Relaxed structures from a DFT study of the reaction AsH2* + H* → AsH* + H2(g) (elimination from an adsorbed fragment; the group's H leaves with the other site's H) at two neighbouring rebonded atoms at a step's foot (Si-AsH2 and Si-H) on otherwise H-covered Si(001)-2×1 with rebonded SB steps

They can include metastable forms and reference structures, such as a clean host or a free molecule. Learned potentials proposed many of the starting structures, and made any amorphous part.

A slab (AsH93Si204), relaxed in r2SCAN+rVV10 with the first 128 atoms held:
298
Lattice="15.3748 0 0 0 30.7495 0 0 0 25" pbc="T T F"
H 1.922 0.789 6
H 5.766 0.789 6
H 9.609 0.789 6
H 13.453 0.789 6
H 1.922 3.055 6
H 5.766 3.055 6
H 9.609 3.055 6
H 13.453 3.055 6
H 1.922 4.633 6
H 5.766 4.633 6
H 9.609 4.633 6
H 13.453 4.633 6
H 1.922 6.899 6
H 5.766 6.899 6
H 9.609 6.899 6
H 13.453 6.899 6
H 1.922 8.476 6
H 5.766 8.476 6
H 9.609 8.476 6
H 13.453 8.476 6
H 1.922 10.742 6
H 5.766 10.742 6
H 9.609 10.742 6
H 13.453 10.742 6
H 1.922 12.32 6
H 5.766 12.32 6
H 9.609 12.32 6
H 13.453 12.32 6
H 1.922 14.586 6
H 5.766 14.586 6
H 9.609 14.586 6
H 13.453 14.586 6
H 1.922 16.164 6
H 5.766 16.164 6
H 9.609 16.164 6
H 13.453 16.164 6
H 1.922 18.43 6
H 5.766 18.43 6
H 9.609 18.43 6
H 13.453 18.43 6
H 1.922 20.007 6
H 5.766 20.007 6
H 9.609 20.007 6
H 13.453 20.007 6
H 1.922 22.273 6
H 5.766 22.273 6
H 9.609 22.273 6
H 13.453 22.273 6
H 1.922 23.851 6
H 5.766 23.851 6
H 9.609 23.851 6
H 13.453 23.851 6
H 1.922 26.117 6
H 5.766 26.117 6
H 9.609 26.117 6
H 13.453 26.117 6
H 1.922 27.695 6
H 5.766 27.695 6
H 9.609 27.695 6
H 13.453 27.695 6
H 1.922 29.961 6
H 5.766 29.961 6
H 9.609 29.961 6
H 13.453 29.961 6
Si 1.922 1.922 6.968
Si 5.766 1.922 6.968
Si 9.609 1.922 6.968
Si 13.453 1.922 6.968
Si 1.922 5.766 6.968
Si 5.766 5.766 6.968
Si 9.609 5.766 6.968
Si 13.453 5.766 6.968
Si 1.922 9.609 6.968
Si 5.766 9.609 6.968
Si 9.609 9.609 6.968
Si 13.453 9.609 6.968
Si 1.922 13.453 6.968
Si 5.766 13.453 6.968
Si 9.609 13.453 6.968
Si 13.453 13.453 6.968
Si 1.922 17.297 6.968
Si 5.766 17.297 6.968
Si 9.609 17.297 6.968
Si 13.453 17.297 6.968
Si 1.922 21.14 6.968
Si 5.766 21.14 6.968
Si 9.609 21.14 6.968
Si 13.453 21.14 6.968
Si 1.922 24.984 6.968
Si 5.766 24.984 6.968
Si 9.609 24.984 6.968
Si 13.453 24.984 6.968
Si 1.922 28.828 6.968
Si 5.766 28.828 6.968
Si 9.609 28.828 6.968
Si 13.453 28.828 6.968
Si 0 1.922 8.327
Si 3.844 1.922 8.327
Si 7.687 1.922 8.327
Si 11.531 1.922 8.327
Si 0 5.766 8.327
Si 3.844 5.766 8.327
Si 7.687 5.766 8.327
Si 11.531 5.766 8.327
Si 0 9.609 8.327
Si 3.844 9.609 8.327
Si 7.687 9.609 8.327
Si 11.531 9.609 8.327
Si 0 13.453 8.327
Si 3.844 13.453 8.327
Si 7.687 13.453 8.327
Si 11.531 13.453 8.327
Si 0 17.297 8.327
Si 3.844 17.297 8.327
Si 7.687 17.297 8.327
Si 11.531 17.297 8.327
Si 0 21.14 8.327
Si 3.844 21.14 8.327
Si 7.687 21.14 8.327
Si 11.531 21.14 8.327
Si 0 24.984 8.327
Si 3.844 24.984 8.327
Si 7.687 24.984 8.327
Si 11.531 24.984 8.327
Si 0 28.828 8.327
Si 3.844 28.828 8.327
Si 7.687 28.828 8.327
Si 11.531 28.828 8.327
Si 0 3.844 9.63
Si 3.844 3.844 9.63
Si 7.688 3.844 9.63
Si 11.53 3.844 9.63
Si 3.863 11.527 9.615
Si 7.668 11.527 9.615
Si 11.551 11.526 9.615
Si 15.355 11.526 9.616
Si 3.863 26.91 9.616
Si 7.668 26.911 9.615
Si 11.551 26.911 9.616
Si 15.355 26.911 9.616
Si 3.868 15.381 9.669
Si 7.662 15.38 9.669
Si 11.557 15.381 9.668
Si 15.35 15.38 9.669
Si 3.877 19.218 9.711
Si 7.654 19.218 9.711
Si 11.564 19.218 9.711
Si 15.342 19.218 9.711
Si 3.869 23.056 9.669
Si 7.662 23.057 9.669
Si 11.556 23.056 9.669
Si 15.35 23.056 9.669
Si 3.846 7.718 9.794
Si 7.685 7.717 9.794
Si 11.533 7.718 9.794
Si 15.373 7.718 9.794
Si 3.846 30.719 9.795
Si 7.686 30.719 9.794
Si 11.533 30.719 9.794
Si 15.373 30.719 9.795
Si 1.922 3.844 10.944
Si 5.766 3.844 10.945
Si 9.609 3.844 10.945
Si 13.453 3.844 10.944
Si 1.922 11.497 10.869
Si 9.609 11.498 10.868
Si 1.922 26.94 10.869
Si 9.609 26.94 10.869
Si 5.766 11.581 10.956
Si 13.453 11.58 10.958
Si 1.922 15.38 10.953
Si 9.61 15.382 10.952
Si 1.922 19.218 11.006
Si 9.609 19.218 11.006
Si 1.922 23.056 10.953
Si 9.609 23.056 10.953
Si 5.766 26.857 10.958
Si 13.453 26.857 10.958
Si 5.765 15.429 11.073
Si 13.453 15.427 11.073
Si 5.765 23.009 11.073
Si 13.453 23.009 11.073
Si 1.922 7.757 11.234
Si 5.766 7.776 11.244
Si 9.609 7.756 11.234
Si 13.453 7.777 11.244
Si 5.766 19.219 11.174
Si 13.453 19.218 11.174
Si 1.922 30.679 11.234
Si 5.766 30.66 11.245
Si 9.609 30.68 11.234
Si 13.453 30.659 11.245
Si 1.922 13.393 12.162
Si 9.611 13.394 12.16
Si 1.922 25.043 12.161
Si 9.609 25.043 12.161
Si 5.765 13.471 12.337
Si 13.453 13.469 12.339
Si 1.922 17.269 12.304
Si 9.609 17.269 12.304
Si 1.922 21.167 12.304
Si 9.609 21.168 12.304
Si 5.766 24.967 12.338
Si 13.453 24.966 12.338
Si 1.922 2.01 12.429
Si 5.766 2.004 12.426
Si 9.609 2.01 12.429
Si 13.453 2.004 12.427
Si 1.922 5.677 12.428
Si 5.766 5.684 12.428
Si 9.608 5.678 12.43
Si 13.453 5.684 12.426
Si 1.923 9.848 12.525
Si 9.605 9.848 12.521
Si 1.922 28.588 12.525
Si 9.609 28.588 12.525
Si 5.77 9.879 12.553
Si 13.452 9.878 12.558
Si 5.766 17.272 12.556
Si 13.453 17.272 12.556
Si 5.766 21.164 12.556
Si 13.453 21.164 12.556
Si 5.766 28.558 12.559
Si 13.453 28.557 12.559
Si -0.001 2.638 13.641
Si 3.846 2.639 13.642
Si 7.686 2.639 13.642
Si 11.532 2.638 13.642
Si 3.845 5.05 13.642
Si 11.532 5.049 13.642
Si 15.373 5.049 13.641
Si 7.686 5.05 13.645
Si 0.063 13.133 13.568
Si 3.782 13.132 13.568
Si 7.75 13.136 13.563
Si 11.468 13.132 13.568
Si 0.063 25.303 13.567
Si 3.781 25.303 13.567
Si 7.75 25.303 13.567
Si 11.469 25.303 13.567
Si 0.024 10.634 13.736
Si 3.824 10.633 13.734
Si 7.71 10.632 13.745
Si 11.505 10.632 13.734
Si 0.024 27.802 13.736
Si 3.82 27.802 13.736
Si 7.711 27.802 13.736
Si 11.507 27.802 13.736
Si 0.116 17.18 13.804
Si 3.728 17.18 13.804
Si 7.803 17.18 13.804
Si 11.415 17.18 13.804
Si 0.116 21.256 13.804
Si 3.728 21.256 13.804
Si 7.803 21.256 13.804
Si 11.415 21.256 13.804
Si 0.712 15.067 14.901
Si 3.133 15.067 14.901
Si 8.398 15.066 14.9
Si 10.819 15.066 14.901
Si 0.712 23.37 14.9
Si 3.132 23.37 14.9
Si 8.399 23.37 14.9
Si 10.819 23.369 14.9
H -0.001 2.112 15.039
H 3.845 2.112 15.039
H 7.687 2.111 15.039
H 11.532 2.112 15.039
H -0.001 5.576 15.039
H 3.844 5.576 15.04
H 7.687 5.575 15.043
H 11.532 5.575 15.04
Si 0.715 19.218 14.98
Si 3.129 19.218 14.98
Si 8.402 19.218 14.98
Si 10.817 19.218 14.98
H 0.039 10.142 15.146
H 3.808 10.141 15.144
H 11.494 10.139 15.143
H 0.039 28.293 15.146
H 3.804 28.293 15.146
H 7.727 28.293 15.146
H 11.492 28.293 15.146
As 7.719 9.638 15.911
H 0.228 15.067 16.314
H 3.617 15.067 16.314
H 7.913 15.064 16.313
H 11.303 15.067 16.314
H 0.227 23.369 16.313
H 3.617 23.369 16.313
H 7.914 23.369 16.313
H 11.304 23.369 16.313
H 8.868 10.507 16.394
H 0.221 19.218 16.39
H 3.623 19.218 16.39
H 7.908 19.219 16.39
H 11.31 19.218 16.39
H 6.686 10.612 16.452

A slab (AsH91Si204), relaxed in r2SCAN+rVV10 with the first 128 atoms held:
296
Lattice="15.3748 0 0 0 30.7495 0 0 0 25" pbc="T T F"
H 1.922 0.789 6
H 5.766 0.789 6
H 9.609 0.789 6
H 13.453 0.789 6
H 1.922 3.055 6
H 5.766 3.055 6
H 9.609 3.055 6
H 13.453 3.055 6
H 1.922 4.633 6
H 5.766 4.633 6
H 9.609 4.633 6
H 13.453 4.633 6
H 1.922 6.899 6
H 5.766 6.899 6
H 9.609 6.899 6
H 13.453 6.899 6
H 1.922 8.476 6
H 5.766 8.476 6
H 9.609 8.476 6
H 13.453 8.476 6
H 1.922 10.742 6
H 5.766 10.742 6
H 9.609 10.742 6
H 13.453 10.742 6
H 1.922 12.32 6
H 5.766 12.32 6
H 9.609 12.32 6
H 13.453 12.32 6
H 1.922 14.586 6
H 5.766 14.586 6
H 9.609 14.586 6
H 13.453 14.586 6
H 1.922 16.164 6
H 5.766 16.164 6
H 9.609 16.164 6
H 13.453 16.164 6
H 1.922 18.43 6
H 5.766 18.43 6
H 9.609 18.43 6
H 13.453 18.43 6
H 1.922 20.007 6
H 5.766 20.007 6
H 9.609 20.007 6
H 13.453 20.007 6
H 1.922 22.273 6
H 5.766 22.273 6
H 9.609 22.273 6
H 13.453 22.273 6
H 1.922 23.851 6
H 5.766 23.851 6
H 9.609 23.851 6
H 13.453 23.851 6
H 1.922 26.117 6
H 5.766 26.117 6
H 9.609 26.117 6
H 13.453 26.117 6
H 1.922 27.695 6
H 5.766 27.695 6
H 9.609 27.695 6
H 13.453 27.695 6
H 1.922 29.961 6
H 5.766 29.961 6
H 9.609 29.961 6
H 13.453 29.961 6
Si 1.922 1.922 6.968
Si 5.766 1.922 6.968
Si 9.609 1.922 6.968
Si 13.453 1.922 6.968
Si 1.922 5.766 6.968
Si 5.766 5.766 6.968
Si 9.609 5.766 6.968
Si 13.453 5.766 6.968
Si 1.922 9.609 6.968
Si 5.766 9.609 6.968
Si 9.609 9.609 6.968
Si 13.453 9.609 6.968
Si 1.922 13.453 6.968
Si 5.766 13.453 6.968
Si 9.609 13.453 6.968
Si 13.453 13.453 6.968
Si 1.922 17.297 6.968
Si 5.766 17.297 6.968
Si 9.609 17.297 6.968
Si 13.453 17.297 6.968
Si 1.922 21.14 6.968
Si 5.766 21.14 6.968
Si 9.609 21.14 6.968
Si 13.453 21.14 6.968
Si 1.922 24.984 6.968
Si 5.766 24.984 6.968
Si 9.609 24.984 6.968
Si 13.453 24.984 6.968
Si 1.922 28.828 6.968
Si 5.766 28.828 6.968
Si 9.609 28.828 6.968
Si 13.453 28.828 6.968
Si 0 1.922 8.327
Si 3.844 1.922 8.327
Si 7.687 1.922 8.327
Si 11.531 1.922 8.327
Si 0 5.766 8.327
Si 3.844 5.766 8.327
Si 7.687 5.766 8.327
Si 11.531 5.766 8.327
Si 0 9.609 8.327
Si 3.844 9.609 8.327
Si 7.687 9.609 8.327
Si 11.531 9.609 8.327
Si 0 13.453 8.327
Si 3.844 13.453 8.327
Si 7.687 13.453 8.327
Si 11.531 13.453 8.327
Si 0 17.297 8.327
Si 3.844 17.297 8.327
Si 7.687 17.297 8.327
Si 11.531 17.297 8.327
Si 0 21.14 8.327
Si 3.844 21.14 8.327
Si 7.687 21.14 8.327
Si 11.531 21.14 8.327
Si 0 24.984 8.327
Si 3.844 24.984 8.327
Si 7.687 24.984 8.327
Si 11.531 24.984 8.327
Si 0 28.828 8.327
Si 3.844 28.828 8.327
Si 7.687 28.828 8.327
Si 11.531 28.828 8.327
Si 0 3.844 9.63
Si 3.844 3.844 9.63
Si 7.688 3.844 9.63
Si 11.531 3.844 9.63
Si 3.862 11.527 9.614
Si 7.666 11.527 9.615
Si 11.552 11.525 9.617
Si 15.355 11.526 9.616
Si 3.863 26.911 9.616
Si 7.668 26.911 9.615
Si 11.551 26.911 9.616
Si 15.355 26.911 9.616
Si 3.868 15.38 9.669
Si 7.661 15.38 9.668
Si 11.557 15.38 9.669
Si 15.351 15.381 9.668
Si 3.876 19.218 9.711
Si 7.654 19.218 9.711
Si 11.564 19.218 9.711
Si 15.342 19.218 9.711
Si 3.868 23.057 9.669
Si 7.662 23.056 9.669
Si 11.556 23.057 9.669
Si 15.35 23.057 9.669
Si -0.001 7.718 9.794
Si 3.845 7.717 9.794
Si 7.685 7.717 9.794
Si 11.534 7.717 9.793
Si 3.846 30.719 9.795
Si 7.686 30.719 9.795
Si 11.533 30.719 9.795
Si 15.373 30.719 9.795
Si 1.922 3.844 10.944
Si 5.766 3.844 10.945
Si 9.609 3.843 10.945
Si 13.453 3.843 10.944
Si 1.922 11.497 10.869
Si 9.609 11.496 10.868
Si 1.922 26.94 10.869
Si 9.609 26.94 10.869
Si 5.764 11.58 10.955
Si 13.451 11.577 10.963
Si 1.922 15.38 10.954
Si 9.608 15.384 10.952
Si 1.922 19.218 11.006
Si 9.609 19.219 11.006
Si 1.922 23.056 10.953
Si 9.609 23.056 10.953
Si 5.766 26.857 10.958
Si 13.453 26.857 10.958
Si 5.766 15.428 11.074
Si 13.455 15.429 11.073
Si 5.766 23.009 11.073
Si 13.453 23.009 11.073
Si 1.922 7.757 11.234
Si 5.765 7.777 11.244
Si 9.61 7.754 11.232
Si 13.453 7.774 11.244
Si 5.765 19.219 11.173
Si 13.453 19.219 11.174
Si 1.922 30.679 11.234
Si 5.766 30.66 11.245
Si 9.609 30.68 11.235
Si 13.453 30.659 11.245
Si 1.923 13.392 12.162
Si 9.608 13.393 12.158
Si 1.922 25.043 12.161
Si 9.61 25.043 12.161
Si 5.761 13.468 12.338
Si 13.46 13.471 12.339
Si 1.922 17.269 12.304
Si 9.609 17.27 12.304
Si 1.922 21.168 12.304
Si 9.609 21.168 12.304
Si 5.766 24.967 12.338
Si 13.453 24.966 12.338
Si 1.922 2.01 12.429
Si 5.766 2.004 12.427
Si 9.61 2.01 12.429
Si 13.453 2.003 12.427
Si 1.922 5.678 12.428
Si 5.766 5.685 12.427
Si 9.609 5.677 12.429
Si 13.453 5.682 12.426
Si 1.923 9.849 12.525
Si 9.612 9.841 12.521
Si 1.922 28.588 12.525
Si 9.609 28.588 12.525
Si 5.765 9.879 12.553
Si 13.454 9.869 12.563
Si 5.765 17.273 12.556
Si 13.454 17.272 12.556
Si 5.765 21.165 12.556
Si 13.453 21.165 12.556
Si 5.765 28.558 12.559
Si 13.453 28.557 12.559
Si -0.001 2.638 13.642
Si 3.845 2.639 13.642
Si 7.686 2.639 13.643
Si 11.533 2.638 13.642
Si -0.001 5.049 13.642
Si 11.532 5.05 13.642
Si 3.845 5.05 13.642
Si 7.686 5.051 13.643
Si 0.066 13.131 13.57
Si 3.781 13.131 13.57
Si 7.749 13.142 13.562
Si 11.471 13.148 13.56
Si 0.063 25.303 13.567
Si 3.781 25.303 13.567
Si 7.75 25.304 13.566
Si 11.469 25.303 13.567
Si 0.025 10.631 13.737
Si 3.822 10.631 13.737
Si 7.706 10.615 13.746
Si 11.507 10.652 13.702
Si 0.024 27.802 13.736
Si 3.82 27.802 13.736
Si 7.711 27.802 13.737
Si 11.508 27.802 13.736
Si 0.116 17.18 13.805
Si 3.728 17.181 13.804
Si 7.803 17.184 13.803
Si 11.416 17.183 13.803
Si 0.116 21.256 13.804
Si 3.729 21.256 13.804
Si 7.803 21.258 13.803
Si 11.416 21.257 13.804
Si 0.713 15.067 14.901
Si 3.133 15.067 14.901
Si 8.397 15.071 14.9
Si 10.818 15.072 14.902
Si 0.712 23.369 14.9
Si 3.133 23.37 14.901
Si 8.399 23.371 14.9
Si 10.82 23.37 14.901
H 0 2.113 15.04
H 3.845 2.113 15.04
H 7.686 2.112 15.04
H 11.532 2.112 15.039
H -0.001 5.575 15.039
H 3.843 5.577 15.04
H 7.687 5.577 15.041
H 11.533 5.576 15.04
Si 0.715 19.218 14.981
Si 3.129 19.218 14.98
Si 8.402 19.221 14.981
Si 10.817 19.22 14.98
H 0.043 10.141 15.147
H 3.806 10.138 15.146
H 0.039 28.293 15.146
H 3.804 28.294 15.145
H 7.727 28.293 15.146
H 11.492 28.293 15.146
As 7.682 9.838 15.958
H 9.134 10.276 16.135
H 0.229 15.067 16.315
H 3.618 15.068 16.314
H 7.911 15.069 16.313
H 11.305 15.068 16.314
H 0.228 23.369 16.314
H 3.617 23.369 16.314
H 7.915 23.37 16.313
H 11.304 23.37 16.314
H 0.222 19.219 16.391
H 3.622 19.218 16.391
H 7.909 19.221 16.391
H 11.31 19.219 16.39

A slab (AsH91Si204), relaxed in r2SCAN+rVV10 with the first 128 atoms held:
296
Lattice="15.3748 0 0 0 30.7495 0 0 0 25" pbc="T T F"
H 1.922 0.789 6
H 5.766 0.789 6
H 9.609 0.789 6
H 13.453 0.789 6
H 1.922 3.055 6
H 5.766 3.055 6
H 9.609 3.055 6
H 13.453 3.055 6
H 1.922 4.633 6
H 5.766 4.633 6
H 9.609 4.633 6
H 13.453 4.633 6
H 1.922 6.899 6
H 5.766 6.899 6
H 9.609 6.899 6
H 13.453 6.899 6
H 1.922 8.476 6
H 5.766 8.476 6
H 9.609 8.476 6
H 13.453 8.476 6
H 1.922 10.742 6
H 5.766 10.742 6
H 9.609 10.742 6
H 13.453 10.742 6
H 1.922 12.32 6
H 5.766 12.32 6
H 9.609 12.32 6
H 13.453 12.32 6
H 1.922 14.586 6
H 5.766 14.586 6
H 9.609 14.586 6
H 13.453 14.586 6
H 1.922 16.164 6
H 5.766 16.164 6
H 9.609 16.164 6
H 13.453 16.164 6
H 1.922 18.43 6
H 5.766 18.43 6
H 9.609 18.43 6
H 13.453 18.43 6
H 1.922 20.007 6
H 5.766 20.007 6
H 9.609 20.007 6
H 13.453 20.007 6
H 1.922 22.273 6
H 5.766 22.273 6
H 9.609 22.273 6
H 13.453 22.273 6
H 1.922 23.851 6
H 5.766 23.851 6
H 9.609 23.851 6
H 13.453 23.851 6
H 1.922 26.117 6
H 5.766 26.117 6
H 9.609 26.117 6
H 13.453 26.117 6
H 1.922 27.695 6
H 5.766 27.695 6
H 9.609 27.695 6
H 13.453 27.695 6
H 1.922 29.961 6
H 5.766 29.961 6
H 9.609 29.961 6
H 13.453 29.961 6
Si 1.922 1.922 6.968
Si 5.766 1.922 6.968
Si 9.609 1.922 6.968
Si 13.453 1.922 6.968
Si 1.922 5.766 6.968
Si 5.766 5.766 6.968
Si 9.609 5.766 6.968
Si 13.453 5.766 6.968
Si 1.922 9.609 6.968
Si 5.766 9.609 6.968
Si 9.609 9.609 6.968
Si 13.453 9.609 6.968
Si 1.922 13.453 6.968
Si 5.766 13.453 6.968
Si 9.609 13.453 6.968
Si 13.453 13.453 6.968
Si 1.922 17.297 6.968
Si 5.766 17.297 6.968
Si 9.609 17.297 6.968
Si 13.453 17.297 6.968
Si 1.922 21.14 6.968
Si 5.766 21.14 6.968
Si 9.609 21.14 6.968
Si 13.453 21.14 6.968
Si 1.922 24.984 6.968
Si 5.766 24.984 6.968
Si 9.609 24.984 6.968
Si 13.453 24.984 6.968
Si 1.922 28.828 6.968
Si 5.766 28.828 6.968
Si 9.609 28.828 6.968
Si 13.453 28.828 6.968
Si 0 1.922 8.327
Si 3.844 1.922 8.327
Si 7.687 1.922 8.327
Si 11.531 1.922 8.327
Si 0 5.766 8.327
Si 3.844 5.766 8.327
Si 7.687 5.766 8.327
Si 11.531 5.766 8.327
Si 0 9.609 8.327
Si 3.844 9.609 8.327
Si 7.687 9.609 8.327
Si 11.531 9.609 8.327
Si 0 13.453 8.327
Si 3.844 13.453 8.327
Si 7.687 13.453 8.327
Si 11.531 13.453 8.327
Si 0 17.297 8.327
Si 3.844 17.297 8.327
Si 7.687 17.297 8.327
Si 11.531 17.297 8.327
Si 0 21.14 8.327
Si 3.844 21.14 8.327
Si 7.687 21.14 8.327
Si 11.531 21.14 8.327
Si 0 24.984 8.327
Si 3.844 24.984 8.327
Si 7.687 24.984 8.327
Si 11.531 24.984 8.327
Si 0 28.828 8.327
Si 3.844 28.828 8.327
Si 7.687 28.828 8.327
Si 11.531 28.828 8.327
Si 0.001 3.843 9.63
Si 3.843 3.844 9.629
Si 7.688 3.844 9.63
Si 11.53 3.844 9.63
Si 3.881 11.516 9.643
Si 7.626 11.535 9.59
Si 11.593 11.535 9.589
Si 15.338 11.516 9.643
Si 3.863 26.91 9.616
Si 7.668 26.911 9.616
Si 11.551 26.911 9.616
Si 15.355 26.91 9.615
Si 3.868 15.379 9.672
Si 7.658 15.382 9.666
Si 11.561 15.382 9.666
Si 15.35 15.379 9.672
Si 3.876 19.218 9.71
Si 7.655 19.219 9.711
Si 11.564 19.219 9.711
Si 15.343 19.218 9.71
Si 3.868 23.056 9.669
Si 7.662 23.057 9.669
Si 11.556 23.057 9.669
Si 15.35 23.056 9.669
Si 3.852 7.725 9.808
Si 7.668 7.71 9.779
Si 11.55 7.709 9.779
Si 15.366 7.725 9.808
Si 3.846 30.719 9.795
Si 7.686 30.719 9.794
Si 11.533 30.719 9.794
Si 15.373 30.719 9.795
Si 9.609 11.595 10.721
Si 1.922 3.843 10.945
Si 5.766 3.841 10.943
Si 9.609 3.849 10.946
Si 13.453 3.841 10.944
Si 1.922 11.49 10.877
Si 9.609 15.415 10.935
Si 1.922 26.939 10.869
Si 9.609 26.943 10.869
Si 5.791 11.541 11.027
Si 13.428 11.541 11.027
Si 1.922 15.373 10.959
Si 1.922 19.216 11.007
Si 9.609 19.23 11.006
Si 1.922 23.055 10.953
Si 9.609 23.061 10.953
Si 5.765 26.857 10.958
Si 13.453 26.857 10.958
Si 5.766 15.417 11.079
Si 13.452 15.417 11.078
Si 5.765 23.008 11.073
Si 13.453 23.008 11.073
Si 9.609 7.731 11.157
Si 1.922 7.76 11.241
Si 5.765 19.216 11.173
Si 13.453 19.216 11.173
Si 1.922 30.679 11.234
Si 5.766 30.659 11.245
Si 9.609 30.681 11.234
Si 13.452 30.659 11.245
Si 5.778 7.785 11.277
Si 13.44 7.784 11.277
Si 9.609 13.423 12.114
Si 9.609 9.887 12.225
Si 1.922 13.385 12.173
Si 1.922 25.042 12.161
Si 9.609 25.047 12.161
Si 1.922 17.265 12.305
Si 9.609 17.285 12.304
Si 1.922 21.166 12.304
Si 9.609 21.175 12.305
Si 5.766 24.966 12.338
Si 13.453 24.966 12.338
Si 1.922 2.009 12.429
Si 5.767 2.003 12.427
Si 9.609 2.013 12.428
Si 13.452 2.003 12.427
Si 1.922 5.677 12.43
Si 5.766 5.678 12.427
Si 9.609 5.689 12.427
Si 13.452 5.678 12.427
Si 5.77 13.461 12.359
Si 13.448 13.461 12.359
Si 1.922 9.848 12.539
Si 1.922 28.587 12.525
Si 9.609 28.591 12.526
Si 5.764 17.269 12.555
Si 13.454 17.269 12.555
Si 5.765 21.163 12.555
Si 13.453 21.163 12.555
Si 5.765 28.557 12.559
Si 13.453 28.557 12.559
Si 5.846 9.855 12.695
Si 13.373 9.854 12.695
Si 7.781 13.143 13.549
Si 11.438 13.143 13.549
Si -0.002 2.636 13.642
Si 3.845 2.636 13.642
Si 7.688 2.642 13.642
Si 11.531 2.642 13.642
Si 3.845 5.047 13.643
Si 15.373 5.047 13.643
Si 7.688 5.053 13.642
Si 11.531 5.053 13.642
Si 0.061 13.128 13.584
Si 3.783 13.128 13.584
Si 0.062 25.303 13.567
Si 3.781 25.303 13.567
Si 7.75 25.304 13.567
Si 11.469 25.304 13.567
Si 7.957 10.657 13.73
Si 11.261 10.657 13.73
Si 0.024 27.802 13.736
Si 3.82 27.802 13.736
Si 7.711 27.803 13.736
Si 11.508 27.803 13.736
Si 0.017 10.627 13.773
Si 3.827 10.627 13.773
Si 0.116 17.18 13.805
Si 3.728 17.18 13.805
Si 7.802 17.184 13.801
Si 11.417 17.184 13.801
Si 0.116 21.256 13.803
Si 3.728 21.255 13.803
Si 7.802 21.258 13.804
Si 11.416 21.258 13.804
Si 0.712 15.069 14.907
Si 3.132 15.069 14.907
Si 8.404 15.07 14.892
Si 10.815 15.07 14.892
Si 0.712 23.369 14.9
Si 3.132 23.369 14.9
Si 8.399 23.371 14.901
Si 10.819 23.371 14.901
H -0.001 2.109 15.039
H 3.845 2.109 15.039
H 7.689 2.115 15.039
H 11.529 2.116 15.039
H 3.845 5.573 15.041
H 7.689 5.58 15.039
H 11.529 5.58 15.039
H 15.373 5.573 15.041
Si 0.715 19.218 14.98
Si 3.129 19.218 14.98
Si 8.402 19.22 14.98
Si 10.817 19.22 14.98
H 0.039 28.293 15.146
H 3.804 28.293 15.146
H 7.726 28.294 15.146
H 11.493 28.294 15.146
H 0.093 10.16 15.189
H 3.751 10.159 15.189
As 9.609 9.88 15.41
H 9.61 11.086 16.341
H 0.227 15.075 16.321
H 3.616 15.075 16.32
H 7.906 15.053 16.3
H 11.313 15.054 16.3
H 0.227 23.368 16.313
H 3.617 23.368 16.313
H 7.914 23.372 16.314
H 11.304 23.371 16.314
H 0.221 19.218 16.39
H 3.623 19.218 16.39
H 7.909 19.22 16.39
H 11.31 19.22 16.39
